Relaxed structures from a DFT study of an O vacancy holding one H in amorphous In-Ga-Zn oxide (In:Ga:Zn = 4:1:1)

They can include metastable forms and reference structures, such as a clean host or a free molecule. Learned potentials proposed many of the starting structures, and made any amorphous part.

A periodic cell (Ga12HIn48O101Zn12, charge +1), relaxed in HSE06:
174
Lattice="13.1555 0 0 0 13.1555 0 0 0 13.1555" pbc="T T T"
O 1.193 0.613 0.212
O 4.935 3.405 0.216
In 3.614 7.317 0.163
In 8.975 3.652 0.467
In 7.176 6.857 0.494
O 9.646 11.094 0.578
O 2.43 5.593 0.75
Ga 11.508 1.492 0.841
In 6.034 1.651 0.777
O 2.501 11.506 0.825
O 9.682 1.685 1.042
In 3.052 0.441 1.164
O 12.191 5.29 1.189
In 10.561 6.639 1.18
O 0.726 8.206 1.203
O 11.68 12.87 1.214
In 0.442 11.961 1.28
O 5.373 10.96 1.425
O 7.448 0.151 1.559
In 3.701 4.177 1.638
O 8.853 7.86 1.642
O 7.432 3.014 1.758
In 3.599 9.998 1.905
In 0.747 6.242 1.983
O 9.786 4.68 2.093
O 3.818 7.941 2.129
O 6.467 5.904 2.205
O 2.787 2.388 2.269
O 12.135 2.473 2.268
O 4.82 0.621 2.416
In 10.438 11.501 2.475
O 12.345 10.734 2.616
Ga 11.734 4.247 2.657
O 1.293 0.075 2.911
In 8.603 1.449 2.879
O 11.765 7.298 2.935
In 6.25 12.13 2.869
In 7.843 4.689 3.108
In 13.121 8.908 3.104
In 0.864 2.233 3.231
O 0.692 4.401 3.185
O 8.53 10.92 3.272
In 5.09 6.977 3.417
In 8.307 8.8 3.411
O 2.005 10.142 3.35
O 3.928 5.121 3.491
O 6.276 8.709 3.473
O 10.106 0.018 3.828
O 1.558 7.054 3.827
In 3.896 1.724 4.013
O 7.307 0.381 4.246
O 8.397 3.055 4.385
O 11.223 4.681 4.418
O 8.67 6.138 4.435
O 5.373 11.113 4.447
O 5.442 2.962 4.543
In 10.734 6.835 4.641
In 1.67 11.964 4.558
In 2.126 5.103 4.656
O 9.979 8.801 4.686
Zn 8.576 12.156 4.805
In 2.376 8.739 4.911
O 12.829 2.018 4.989
O 2.268 2.784 5.023
O 3.237 0.129 5.121
In 11.689 0.364 5.096
O 4.417 8.076 5.255
O 0.078 8.821 5.338
Ga 5.823 9.443 5.279
Zn 9.44 4.247 5.5
Ga 5.298 4.588 5.494
O 12.945 11.932 5.508
In 6.954 1.968 5.651
O 7.421 8.412 5.726
Ga 7.213 6.504 5.753
O 2.663 10.644 5.945
In 12.419 3.842 6.009
O 0.742 5.261 6.177
In 4.536 12.049 6.179
O 3.715 5.284 6.316
In 9.168 9.275 6.528
Zn 12.625 10.223 6.515
O 8.66 11.388 6.538
Ga 1.821 2.016 6.662
O 11.328 6.677 6.653
In 0.264 7.176 6.746
O 2.275 7.831 6.783
O 5.766 0.556 6.892
O 8.44 1.313 6.945
O 8.23 5.383 6.867
Ga 3.976 7.121 6.945
O 5.614 10.397 6.95
O 5.964 3.579 7.031
O 10.585 3.729 6.988
O 11.153 0.315 7.103
O 5.864 7.088 7.336
O 1.478 0.402 7.476
O 0.41 2.903 7.53
O 10.939 9.926 7.562
Zn 10.067 2.012 7.75
Zn 10.354 11.77 7.656
O 3.202 2.584 7.829
Ga 2.398 10.577 7.77
In 7.556 12.809 7.789
Zn 12.935 12.818 7.819
In 9.978 5.848 8.012
H 5.87 6.484 8.103
O 0.614 10.749 8.107
O 9.003 7.979 8.184
O 3.608 11.987 8.193
In 5.149 1.974 8.369
In 3.107 4.566 8.422
In 7.243 4.357 8.523
O 3.709 6.533 8.785
O 0.45 7.24 8.812
O 3.321 9.407 8.86
Zn 7.234 7.894 8.981
In 5.07 10.61 9.066
O 9.096 12.042 9.2
In 2.471 0.289 9.333
Ga 0.43 3.167 9.319
O 9.089 4.552 9.335
O 6.872 2.499 9.361
O 6.513 12.198 9.432
In 10.476 8.791 9.502
O 11.962 12.305 9.482
O 6.668 6.114 9.607
O 9.997 1.627 9.67
O 1.484 4.649 9.747
In 2.217 7.878 9.728
O 6.705 9.516 9.752
O 12.074 4.001 9.924
O 10.592 6.663 9.936
O 4.258 1.107 10.075
O 4.379 4.045 10.142
In 12.543 6.036 10.078
Ga 10.416 13.053 10.076
O 0.983 1.659 10.222
In 0.117 10.807 10.252
Ga 7.874 10.907 10.273
O 12.149 9.143 10.527
O 1.732 12.053 10.637
Zn 8.162 2.146 10.688
In 4.941 5.97 10.695
O 9.293 9.814 10.852
Zn 10.993 2.801 10.952
Zn 9.247 5.397 11.019
O 1.534 9.249 11.198
O 4.657 11.237 11.179
Zn 5.637 13.035 11.166
O 3.035 6.691 11.353
In 4.033 2.579 11.622
O 9.306 3.385 11.685
In 1.718 5.116 11.896
O 0.194 6.478 11.881
In 2.75 10.806 11.935
O 7.316 11.524 11.949
O 10.22 13.012 11.858
O 7.133 1.163 12.069
Ga 0.791 1.788 12.072
O 2.095 3.137 12.303
O 12.164 2.16 12.401
In 12.973 8.591 12.465
O 5.393 6.424 12.657
In 5.824 10.22 12.675
O 12.944 10.836 12.653
Zn 11.27 11.671 12.707
O 4.431 0.787 12.755
O 7.216 8.725 12.794
O 8.821 5.786 12.857
In 9.216 9.23 12.887
O 10.974 8.159 13.009
O 3.894 9.319 12.957
In 8.491 12.9 12.978

A periodic cell (Ga12HIn48O101Zn12, charge +1), relaxed in r2SCAN:
174
Lattice="13.1555 0 0 0 13.1555 0 0 0 13.1555" pbc="T T T"
O 4.917 3.419 0.122
In 3.607 7.267 0.146
O 1.168 0.612 0.216
In 8.91 3.712 0.468
In 7.147 6.885 0.49
O 9.581 11.133 0.6
O 2.275 5.645 0.689
Ga 11.451 1.517 0.798
In 6 1.681 0.794
O 2.431 11.442 0.805
O 9.624 1.719 1.006
In 3.051 0.334 1.164
O 12.169 5.283 1.216
In 10.544 6.642 1.188
O 11.636 12.898 1.202
In 3.314 3.977 1.267
O 0.728 8.265 1.293
In 0.384 11.958 1.255
O 5.285 11.017 1.403
O 7.412 0.175 1.561
O 8.857 7.917 1.633
O 7.384 3.062 1.796
In 3.553 9.955 1.917
O 9.762 4.708 2.132
In 0.695 6.283 2.066
O 3.79 7.884 2.14
O 2.7 2.279 2.248
O 6.474 5.955 2.231
O 12.053 2.454 2.286
O 4.795 0.614 2.455
O 12.264 10.741 2.549
In 10.362 11.537 2.502
Ga 11.708 4.244 2.689
O 1.295 0.002 2.92
In 8.577 1.494 2.873
In 6.279 12.086 2.869
O 11.818 7.271 2.984
In 0.792 2.156 3.21
O 0.653 4.354 3.209
In 7.857 4.778 3.174
O 3.853 4.947 3.181
In 13.062 8.984 3.179
O 8.43 10.963 3.324
In 5.138 7.032 3.426
O 6.252 8.824 3.418
O 1.968 10.091 3.39
H 4.537 4.307 3.48
In 8.32 8.765 3.476
O 10.068 0.063 3.843
O 1.678 6.914 3.916
In 3.87 1.713 4.016
O 7.263 0.427 4.243
O 8.379 3.11 4.401
O 8.601 6.438 4.353
O 5.226 11.175 4.417
O 5.368 3.088 4.504
O 11.206 4.673 4.475
In 1.636 11.922 4.605
In 2.137 4.994 4.7
In 10.743 6.874 4.703
O 10.088 8.903 4.684
Zn 8.55 12.235 4.851
O 12.856 1.928 5.011
O 2.247 2.788 5.02
In 2.398 8.68 4.957
In 11.668 0.287 5.15
Ga 5.815 9.533 5.237
O 3.093 0.254 5.297
O 4.479 8.091 5.264
O 0.136 8.773 5.378
O 12.858 11.784 5.402
In 6.909 2.009 5.634
Zn 9.514 4.12 5.557
Ga 5.454 4.69 5.598
O 7.469 8.591 5.665
Ga 7.317 6.674 5.864
In 12.483 3.759 6.038
O 2.688 10.627 5.962
In 4.504 12.098 6.213
O 0.842 5.126 6.344
O 3.776 5.298 6.257
In 9.219 9.399 6.523
Ga 1.898 1.824 6.611
Zn 12.68 10.216 6.596
O 8.75 11.505 6.577
O 11.407 6.689 6.694
O 8.345 5.349 6.752
In 0.357 7.113 6.794
O 5.765 0.595 6.887
O 8.475 1.377 6.863
O 2.392 7.768 6.854
O 5.649 10.453 6.916
O 6 3.597 7.033
O 10.671 3.739 7.047
Ga 4.178 7.129 6.997
O 11.129 0.443 7.155
O 6.056 6.935 7.298
O 1.424 0.257 7.508
O 0.316 2.621 7.603
O 10.961 9.977 7.636
Zn 10.486 11.842 7.741
Zn 9.986 2.108 7.822
O 3.212 2.514 7.775
Ga 2.453 10.476 7.796
In 7.609 12.915 7.824
In 10.024 5.831 8.009
Zn 12.813 0.443 8.143
O 8.977 7.977 8.083
O 0.694 10.34 8.167
O 3.614 11.939 8.222
In 3.194 4.547 8.306
In 5.167 1.994 8.417
In 7.245 4.43 8.504
O 3.858 6.495 8.799
Zn 7.109 7.786 8.802
O 0.553 7.051 8.855
O 3.464 9.332 8.863
In 5.152 10.595 9.052
O 7.011 2.423 9.225
O 9.127 12.123 9.237
Ga 0.453 3.246 9.323
O 9.145 4.447 9.268
In 2.465 0.221 9.353
O 6.532 12.222 9.431
In 10.346 8.829 9.501
O 11.986 12.367 9.475
O 10.086 1.699 9.712
O 1.706 4.508 9.74
In 2.285 7.839 9.696
O 6.832 9.495 9.653
O 6.98 6.064 9.897
O 4.575 3.957 9.991
O 12.187 4.187 10.02
O 10.368 6.707 9.985
O 4.261 1.052 10.077
Ga 10.439 13.116 10.139
O 0.945 1.666 10.232
In 12.353 6.338 10.207
In 0.074 10.705 10.176
Ga 7.896 10.94 10.271
O 12.142 8.944 10.456
In 5.027 5.937 10.64
O 1.67 11.999 10.632
Zn 8.154 2.186 10.691
Zn 10.983 3.009 10.94
Zn 8.921 5.462 10.931
O 9.369 9.96 10.926
O 1.52 9.195 11.182
O 4.65 11.217 11.159
Zn 5.655 13.007 11.194
O 3.064 6.629 11.319
In 4.055 2.562 11.544
O 9.248 3.442 11.672
In 1.634 5.135 11.794
In 2.734 10.757 11.903
O 7.274 11.572 11.938
O 10.235 13.075 11.913
O 0.149 6.518 11.973
O 7.096 1.215 12.057
Ga 0.767 1.802 12.087
O 12.148 2.243 12.396
O 2.128 3.164 12.39
In 12.987 8.621 12.53
O 5.388 6.387 12.643
O 12.878 10.822 12.589
In 5.801 10.231 12.687
Zn 11.209 11.648 12.712
O 4.416 0.763 12.762
O 7.2 8.742 12.753
O 8.784 5.812 12.864
In 9.206 9.24 12.932
O 10.983 8.173 13.027
O 3.878 9.283 12.963
In 8.466 12.954 12.976

A periodic cell (Ga12HIn48O101Zn12, charge +1), relaxed in HSE06:
174
Lattice="13.1555 0 0 0 13.1555 0 0 0 13.1555" pbc="T T T"
O 1.2 0.629 0.238
O 4.907 3.394 0.16
In 3.644 7.282 0.177
In 8.93 3.707 0.459
In 7.168 6.878 0.499
O 9.608 11.116 0.582
O 2.316 5.663 0.711
Ga 11.468 1.517 0.819
In 6.026 1.679 0.773
O 2.451 11.474 0.832
O 9.652 1.735 1.024
In 3.08 0.355 1.144
O 12.181 5.309 1.227
In 10.56 6.656 1.196
O 11.644 12.896 1.201
In 3.304 3.961 1.289
O 0.698 8.249 1.269
In 0.399 11.983 1.286
O 5.292 11 1.43
O 7.437 0.162 1.546
O 8.873 7.899 1.642
O 7.408 3.053 1.773
In 3.553 9.96 1.916
O 9.771 4.71 2.106
In 0.712 6.284 2.062
O 6.494 5.948 2.23
O 3.835 7.903 2.151
O 2.703 2.26 2.269
O 12.092 2.474 2.273
O 4.819 0.632 2.416
In 10.386 11.533 2.478
O 12.295 10.782 2.645
Ga 11.71 4.247 2.674
In 8.583 1.488 2.856
In 6.264 12.12 2.858
O 1.21 0.016 2.959
O 11.813 7.29 2.992
In 13.074 8.976 3.142
In 0.801 2.168 3.246
O 0.703 4.359 3.178
In 7.872 4.763 3.154
O 3.864 4.924 3.191
O 8.499 10.934 3.296
In 5.168 7.025 3.429
O 6.292 8.787 3.447
O 1.984 10.088 3.388
H 4.541 4.286 3.495
In 8.338 8.765 3.463
O 10.085 0.051 3.83
O 1.697 6.937 3.879
In 3.88 1.695 4.014
O 7.292 0.427 4.227
O 8.376 3.095 4.389
O 11.192 4.68 4.444
O 8.604 6.384 4.36
O 5.363 3.055 4.523
O 5.372 11.169 4.458
In 1.648 11.922 4.588
In 2.146 5.01 4.675
In 10.73 6.848 4.685
O 10.06 8.856 4.706
Zn 8.556 12.197 4.812
In 2.408 8.678 4.95
O 12.799 1.997 5.004
O 2.258 2.761 5.031
O 3.204 0.12 5.136
In 11.669 0.333 5.114
O 4.476 8.082 5.25
Ga 5.838 9.501 5.26
O 0.134 8.785 5.363
In 6.937 1.987 5.636
Zn 9.482 4.136 5.559
Ga 5.425 4.65 5.618
O 12.931 11.908 5.565
O 7.46 8.545 5.7
Ga 7.282 6.636 5.843
In 12.441 3.818 6.031
O 2.663 10.619 5.962
O 0.776 5.21 6.206
In 4.522 12.067 6.201
O 3.756 5.276 6.28
In 9.204 9.333 6.535
Zn 12.631 10.176 6.546
O 8.678 11.434 6.545
Ga 1.852 2.013 6.701
O 11.389 6.658 6.671
O 8.333 5.362 6.763
In 0.342 7.13 6.769
O 2.38 7.758 6.823
O 5.765 0.581 6.882
O 8.442 1.322 6.923
O 5.591 10.408 6.946
O 6.051 3.572 7.02
O 10.641 3.681 7.02
Ga 4.155 7.1 6.974
O 11.16 0.32 7.124
O 6.025 6.902 7.287
O 1.492 0.405 7.521
O 0.431 2.883 7.569
O 10.949 9.944 7.602
Zn 10.366 11.788 7.694
Zn 10.057 2.001 7.78
O 3.26 2.615 7.8
Ga 2.406 10.571 7.788
In 7.566 12.828 7.795
Zn 12.943 12.802 7.814
In 9.997 5.872 8.007
O 8.979 7.975 8.133
O 0.62 10.732 8.121
O 3.608 11.984 8.212
In 5.181 1.985 8.384
In 3.163 4.595 8.41
In 7.234 4.474 8.511
O 3.82 6.546 8.81
O 0.484 7.201 8.833
Zn 7.077 7.788 8.786
O 3.323 9.417 8.895
In 5.084 10.593 9.066
O 9.091 12.06 9.222
O 6.883 2.571 9.345
Ga 0.465 3.208 9.346
O 9.127 4.514 9.27
In 2.469 0.266 9.375
O 6.505 12.194 9.421
In 10.397 8.803 9.519
O 11.964 12.311 9.496
O 10.008 1.648 9.697
In 2.253 7.859 9.724
O 6.737 9.474 9.66
O 1.571 4.645 9.751
O 6.928 6.086 9.885
O 10.502 6.697 9.948
O 12.138 4.066 9.988
O 4.272 1.092 10.065
O 4.436 4.053 10.11
In 12.449 6.142 10.121
Ga 10.42 13.073 10.095
In 0.088 10.773 10.248
O 1.089 1.741 10.299
Ga 7.85 10.881 10.263
O 12.119 9.1 10.516
Zn 8.147 2.178 10.676
In 5.021 5.988 10.669
O 1.699 12.035 10.656
Zn 10.963 2.901 10.949
Zn 8.982 5.454 10.945
O 9.288 9.856 10.897
O 1.509 9.229 11.198
O 4.638 11.21 11.181
Zn 5.645 13.007 11.178
O 3.076 6.695 11.344
In 4.061 2.573 11.563
O 9.256 3.432 11.673
In 1.694 5.176 11.832
O 0.164 6.518 11.897
In 2.729 10.771 11.93
O 7.265 11.541 11.93
O 10.213 13.035 11.874
O 7.115 1.183 12.058
Ga 0.801 1.838 12.132
O 12.165 2.206 12.403
O 2.145 3.211 12.441
In 12.967 8.61 12.496
O 4.428 0.773 12.744
O 5.402 6.411 12.661
In 5.793 10.232 12.707
O 12.912 10.836 12.663
Zn 11.237 11.67 12.709
O 7.193 8.758 12.826
O 8.789 5.811 12.857
In 9.202 9.234 12.923
O 10.977 8.181 13.037
O 3.866 9.298 12.985
In 8.463 12.911 12.953

A periodic cell (Ga12HIn48O101Zn12, charge +1), relaxed in r2SCAN:
174
Lattice="13.1555 0 0 0 13.1555 0 0 0 13.1555" pbc="T T T"
O 1.138 0.668 0.225
O 4.948 3.386 0.299
In 8.866 3.639 0.354
In 3.393 7.395 0.375
In 7.091 6.859 0.519
O 9.664 11.081 0.568
Ga 11.473 1.478 0.759
In 6.031 1.601 0.786
O 2.436 5.512 0.847
O 9.65 1.675 0.936
O 2.535 11.524 0.877
In 3.041 0.45 1.135
In 10.489 6.576 1.11
O 0.975 8.12 1.093
O 12.109 5.183 1.173
In 0.457 11.963 1.244
O 11.685 12.868 1.164
O 5.499 10.96 1.418
O 7.472 0.143 1.543
O 8.829 7.873 1.614
O 7.414 2.968 1.748
In 3.857 4.269 1.786
In 0.661 6.154 1.948
O 9.705 4.575 2.042
In 3.746 10.05 2.03
O 2.845 2.409 2.279
O 12.051 2.413 2.276
O 6.413 5.857 2.252
O 3.935 7.971 2.349
O 4.82 0.507 2.408
In 10.523 11.529 2.447
O 12.417 10.687 2.549
Ga 11.52 4.165 2.6
In 8.644 1.447 2.842
O 11.927 7.306 2.797
O 1.328 0.087 2.877
In 6.352 12.09 2.903
In 0.86 2.252 3.022
In 0.175 8.902 3.039
In 7.746 4.595 3.115
O 0.81 4.376 3.2
In 8.377 8.925 3.347
O 8.586 11.025 3.256
O 2.049 10.135 3.389
O 6.349 8.905 3.529
In 5.268 7.027 3.648
O 10.216 0.104 3.803
O 3.991 5.113 3.757
O 1.553 7.133 3.783
In 3.919 1.599 3.95
O 9.073 6.086 4.12
O 7.366 0.37 4.248
O 5.503 2.881 4.367
O 8.442 3.054 4.386
O 11.31 4.651 4.384
O 5.16 11.172 4.398
In 1.616 11.956 4.548
In 11.082 6.919 4.614
In 2.042 5.257 4.704
H 8.523 6.65 4.674
O 9.997 8.742 4.653
Zn 8.748 12.26 4.809
O 0.052 1.98 4.992
In 2.455 8.736 4.987
In 11.826 0.431 5.089
O 3.009 0.292 5.266
O 2.804 3.029 5.28
Ga 5.9 9.619 5.321
Zn 9.478 4.326 5.444
O 0.065 8.797 5.357
O 12.879 11.85 5.39
Ga 4.562 4.061 5.505
O 4.517 8.255 5.51
In 6.963 1.997 5.648
O 7.407 8.511 5.848
In 12.449 3.784 5.998
Ga 6.823 6.669 5.951
O 2.674 10.685 5.972
O 0.634 5.328 6.193
In 4.415 12.135 6.183
O 3.606 5.356 6.492
In 9.251 9.232 6.543
Zn 12.661 10.253 6.549
O 8.838 11.367 6.453
Ga 1.939 1.944 6.621
O 8.18 5.481 6.605
O 11.307 6.754 6.675
O 5.673 0.599 6.814
O 2.301 7.791 6.84
O 5.795 3.567 6.909
O 10.572 3.697 6.918
In 0.256 7.251 6.884
O 5.906 10.777 6.941
O 8.325 1.204 6.99
O 11.148 0.451 7.066
Ga 4.063 7.159 7.165
O 1.435 0.355 7.5
O 0.44 2.822 7.49
O 5.925 6.808 7.571
O 10.98 9.911 7.601
Zn 10.46 11.8 7.635
In 7.414 12.535 7.594
Zn 9.889 2.063 7.722
Ga 2.411 10.534 7.805
O 3.157 2.516 8.007
In 9.897 5.883 7.958
Zn 12.827 0.239 8.067
O 8.953 7.958 8.211
O 0.651 10.487 8.156
O 3.586 11.984 8.219
In 5.176 1.933 8.378
In 6.96 4.69 8.391
In 3.099 4.575 8.536
O 3.461 9.337 8.77
O 0.406 7.251 8.933
O 3.705 6.568 8.958
Zn 7.103 7.81 8.96
O 8.892 4.563 9.133
In 5.084 10.674 9.109
O 9.072 11.979 9.117
Ga 0.386 3.182 9.276
In 2.486 0.331 9.353
O 6.683 2.84 9.392
O 6.5 12.275 9.436
O 11.906 12.363 9.419
In 10.449 8.755 9.524
O 9.877 1.633 9.64
O 6.725 9.531 9.683
O 11.975 3.966 9.801
O 1.4 4.66 9.76
In 2.218 7.908 9.768
O 10.511 6.623 9.942
Ga 10.299 13.051 10.031
O 4.29 1.104 10.123
In 12.46 5.986 10.147
O 6.87 6.152 10.072
O 0.84 1.612 10.153
In 0.104 10.827 10.202
O 4.244 4.189 10.334
Ga 7.89 10.906 10.25
Zn 8.036 2.24 10.547
O 12.101 9.19 10.581
O 1.712 12.091 10.663
Zn 10.896 2.833 10.896
Zn 8.852 5.45 10.874
In 4.937 6.096 10.859
O 9.31 9.847 10.875
O 1.535 9.301 11.17
O 4.636 11.233 11.197
Zn 5.665 13.039 11.177
O 2.967 6.788 11.482
O 9.198 3.467 11.553
In 4.055 2.599 11.668
O 10.248 12.982 11.822
In 1.774 5.107 11.909
O 7.301 11.543 11.921
O 7.138 1.205 12.024
Ga 0.734 1.785 12.016
O 0.155 6.41 11.95
In 2.73 10.826 11.992
O 12.107 2.203 12.344
O 2.056 3.091 12.251
In 13.004 8.565 12.446
Zn 11.271 11.601 12.645
O 7.208 8.69 12.726
In 5.825 10.192 12.656
O 12.976 10.826 12.652
O 4.437 0.765 12.755
O 8.737 5.788 12.85
O 5.222 6.456 12.883
In 9.217 9.206 12.88
In 8.505 12.919 12.941
O 11.005 8.143 13.031
O 3.875 9.351 13.07

A periodic cell (Ga12HIn48O101Zn12, charge +1), relaxed in HSE06:
174
Lattice="13.1555 0 0 0 13.1555 0 0 0 13.1555" pbc="T T T"
O 1.16 0.659 0.219
In 8.857 3.647 0.323
In 3.64 7.321 0.328
O 4.753 3.362 0.456
In 7.193 6.884 0.497
O 9.648 11.118 0.564
Ga 11.457 1.498 0.749
In 5.983 1.648 0.817
O 2.441 5.629 0.787
O 2.502 11.491 0.871
O 9.648 1.713 0.968
In 3.055 0.387 1.108
In 10.539 6.623 1.101
O 0.832 8.2 1.142
O 12.144 5.236 1.216
In 0.427 11.974 1.242
O 11.669 12.893 1.151
O 7.443 0.155 1.536
O 5.447 10.923 1.464
O 8.904 7.904 1.605
O 7.405 2.99 1.703
In 3.44 4.15 1.873
In 0.694 6.226 1.944
O 9.692 4.592 1.989
In 3.686 9.983 1.995
O 12.086 2.464 2.224
O 2.778 2.196 2.326
O 6.571 5.98 2.257
O 4.012 7.928 2.305
O 4.819 0.475 2.386
In 10.514 11.562 2.429
Ga 11.446 4.165 2.542
O 12.394 10.722 2.59
In 8.61 1.447 2.83
O 11.902 7.33 2.839
O 1.158 0.027 2.919
In 6.317 12.094 2.9
O 1.251 4.353 2.985
In 0.824 2.205 3.058
In 7.743 4.583 3.082
In 0.132 8.925 3.061
In 8.399 8.929 3.316
O 8.639 11.007 3.26
O 2.059 10.111 3.407
In 5.321 7 3.639
O 6.404 8.878 3.586
O 10.213 0.112 3.799
O 4.03 5.062 3.766
O 1.576 7.167 3.761
In 3.936 1.521 3.97
O 7.358 0.362 4.221
O 9.1 5.976 4.159
O 11.386 4.637 4.317
O 5.489 2.8 4.384
O 8.407 3.045 4.353
O 5.259 11.172 4.467
In 1.6 11.918 4.541
In 11.071 6.848 4.621
In 2.11 5.314 4.682
H 8.536 6.574 4.652
O 9.926 8.631 4.693
Zn 8.734 12.262 4.802
O 13.122 2.013 4.978
In 2.451 8.743 5.017
In 11.813 0.425 5.079
O 3.06 0.144 5.169
O 2.83 2.945 5.297
O 0.075 8.793 5.386
Ga 5.906 9.598 5.354
Ga 4.562 4.008 5.503
Zn 9.444 4.291 5.461
O 4.502 8.248 5.503
O 12.919 11.9 5.512
In 6.957 1.959 5.651
Ga 6.812 6.661 5.943
In 12.433 3.786 5.998
O 0.562 5.375 5.978
O 7.343 8.511 5.979
O 2.64 10.666 6.014
In 4.413 12.106 6.207
O 8.758 11.33 6.436
O 3.59 5.302 6.494
In 9.209 9.221 6.54
Zn 12.617 10.213 6.546
O 8.192 5.503 6.621
Ga 1.961 2.063 6.721
O 11.325 6.681 6.674
O 5.656 0.594 6.842
O 10.568 3.559 6.826
O 2.303 7.725 6.813
O 8.328 1.115 6.941
O 5.838 3.553 6.882
In 0.268 7.205 6.864
O 5.858 10.768 7.014
O 11.174 0.335 7.052
Ga 4.063 7.099 7.117
O 1.466 0.482 7.542
O 0.563 3.06 7.499
O 5.903 6.76 7.557
O 10.944 9.909 7.582
Zn 10.351 11.779 7.611
In 7.359 12.502 7.601
Zn 9.922 1.941 7.676
Ga 2.362 10.627 7.844
Zn 12.927 12.871 7.863
O 3.225 2.584 8.043
In 9.87 5.972 7.968
O 0.582 10.793 8.144
O 8.96 7.989 8.23
O 3.573 12.027 8.243
In 5.193 1.936 8.4
In 7.017 4.67 8.355
In 3.114 4.594 8.588
O 3.342 9.416 8.833
O 3.711 6.586 8.942
O 0.436 7.245 8.905
Zn 7.078 7.83 8.906
O 8.947 4.583 9.104
In 5.044 10.678 9.134
O 9.043 11.984 9.122
Ga 0.415 3.197 9.306
In 2.476 0.366 9.401
O 6.721 2.842 9.352
In 10.446 8.792 9.539
O 6.477 12.271 9.455
O 11.91 12.353 9.483
O 9.873 1.625 9.615
O 6.686 9.53 9.692
O 12.011 3.989 9.821
O 1.425 4.69 9.8
In 2.221 7.906 9.795
O 10.539 6.665 9.927
O 6.908 6.145 10.004
Ga 10.304 13.05 10.017
In 12.469 6.014 10.135
O 4.277 1.155 10.152
O 0.942 1.694 10.227
In 0.083 10.87 10.284
Ga 7.852 10.91 10.256
O 4.257 4.192 10.378
Zn 8.04 2.229 10.544
O 12.128 9.189 10.542
O 1.739 12.077 10.669
Zn 8.877 5.457 10.85
In 4.993 6.09 10.784
Zn 10.894 2.836 10.855
O 9.287 9.861 10.871
O 1.518 9.299 11.195
O 4.632 11.229 11.227
Zn 5.632 13.066 11.186
O 9.199 3.467 11.537
O 3.053 6.803 11.462
In 4.012 2.636 11.735
O 10.183 13.026 11.81
In 1.792 5.175 11.9
O 0.176 6.461 11.915
O 7.28 11.558 11.928
O 7.111 1.247 12.046
In 2.736 10.796 11.986
Ga 0.743 1.843 12.072
O 12.1 2.207 12.339
O 2.035 3.171 12.351
In 12.991 8.59 12.448
O 12.927 10.865 12.636
Zn 11.234 11.677 12.64
In 5.825 10.222 12.696
O 4.435 0.778 12.756
O 8.796 5.801 12.821
O 5.389 6.445 12.77
O 7.231 8.755 12.801
In 9.235 9.252 12.878
In 8.457 12.948 12.931
O 10.995 8.163 12.986
O 3.887 9.324 13.062
